Relaxed structures from a DFT study of Al on Hf's site paired with one Hf vacancy in HfAl (Cmcm)

They can include metastable forms and reference structures, such as a clean host or a free molecule. Learned potentials proposed many of the starting structures, and made any amorphous part.

A periodic cell (Al49Hf46), relaxed in r2SCAN:
95
Lattice="-9.7495 0 8.5434 -9.7495 0 -8.5434 0 -10.8201 -8.5434" pbc="T T T"
Al -11.281 -10.04 -13.877
Al -8.027 -10.102 -13.795
Hf -12.983 -9.063 -11.788
Hf -9.686 -9.012 -11.685
Al -6.471 -8.745 -11.74
Al -9.712 -6.155 -11.742
Al -7.948 -10.128 -9.71
Hf -9.763 -1.772 -9.715
Al -14.583 -10.067 -9.627
Al -11.398 -10.058 -9.627
Al -5.013 -10.043 -9.638
Hf -14.621 -7.194 -9.609
Hf -11.365 -7.178 -9.645
Hf -8.116 -7.198 -9.608
Hf -4.872 -7.166 -9.609
Al -9.742 -4.645 -9.605
Hf -16.289 -9.112 -7.561
Hf -9.707 -9.077 -7.545
Hf -3.238 -9.103 -7.48
Al -16.257 -6.207 -7.467
Al -12.98 -6.173 -7.484
Al -9.77 -6.185 -7.483
Al -6.503 -6.17 -7.481
Al -3.234 -6.19 -7.466
Hf -11.368 -3.632 -7.466
Hf -8.14 -3.637 -7.463
Hf -13.037 -9.061 -7.42
Hf -6.51 -9.05 -7.404
Al -11.208 -0.768 -7.449
Al -8.305 -0.764 -7.447
Al -16.268 -4.654 -5.357
Hf -6.536 -1.811 -5.403
Hf -12.947 -1.75 -5.359
Al -11.335 -10.055 -5.35
Al -8.157 -10.062 -5.338
Al -4.872 -10.072 -5.336
Al -14.818 -10.041 -5.299
Hf -17.88 -7.201 -5.33
Hf -14.628 -7.167 -5.333
Hf -11.386 -7.189 -5.324
Hf -8.131 -7.188 -5.346
Hf -4.873 -7.18 -5.345
Hf -1.604 -7.16 -5.313
Al -9.749 -4.709 -5.338
Al -6.538 -4.665 -5.341
Al -12.982 -4.644 -5.337
Al -3.243 -4.641 -5.338
Al -9.752 -1.994 -5.245
Hf -13.068 -9.062 -3.227
Hf -9.75 -9.055 -3.2
Hf -6.492 -9.067 -3.21
Al -13.007 -6.169 -3.203
Al -9.739 -6.165 -3.197
Al -6.504 -6.182 -3.205
Al -3.274 -6.159 -3.205
Al -16.26 -6.094 -3.2
Hf -17.875 -3.622 -3.209
Hf -14.628 -3.644 -3.22
Hf -11.359 -3.639 -3.2
Hf -8.108 -3.642 -3.186
Hf -4.931 -3.635 -3.217
Hf -1.615 -3.641 -3.209
Al -14.638 -0.775 -3.211
Al -11.348 -0.766 -3.226
Al -4.867 -0.802 -3.197
Al -11.357 -10.056 -1.082
Al -8.162 -10.075 -1.094
Hf -11.381 -7.173 -1.082
Hf -8.129 -7.182 -1.071
Al -13.017 -4.654 -1.062
Al -6.489 -4.686 -1.054
Al -16.251 -4.626 -1.059
Al -9.745 -4.634 -1.076
Al -3.258 -4.63 -1.078
Hf -12.98 -1.786 -1.091
Hf -9.715 -1.737 -1.07
Hf -6.496 -1.844 -1.012
Hf -16.279 -1.727 -1.017
Hf -3.239 -1.723 -1.021
Hf -9.714 -8.983 1.037
Al -9.755 -6.146 1.064
Hf -14.639 -3.637 1.085
Hf -11.372 -3.633 1.061
Hf -8.127 -3.631 1.056
Hf -4.864 -3.642 1.081
Al -14.602 -0.753 1.059
Al -11.365 -0.755 1.055
Al -4.893 -0.752 1.079
Al -8.127 -0.747 1.064
Al -9.739 -4.642 3.2
Hf -9.752 -1.761 3.223
Hf -6.509 -1.762 3.18
Hf -13.034 -1.732 3.183
Al -8.087 -0.754 5.326
Al -11.424 -0.747 5.322
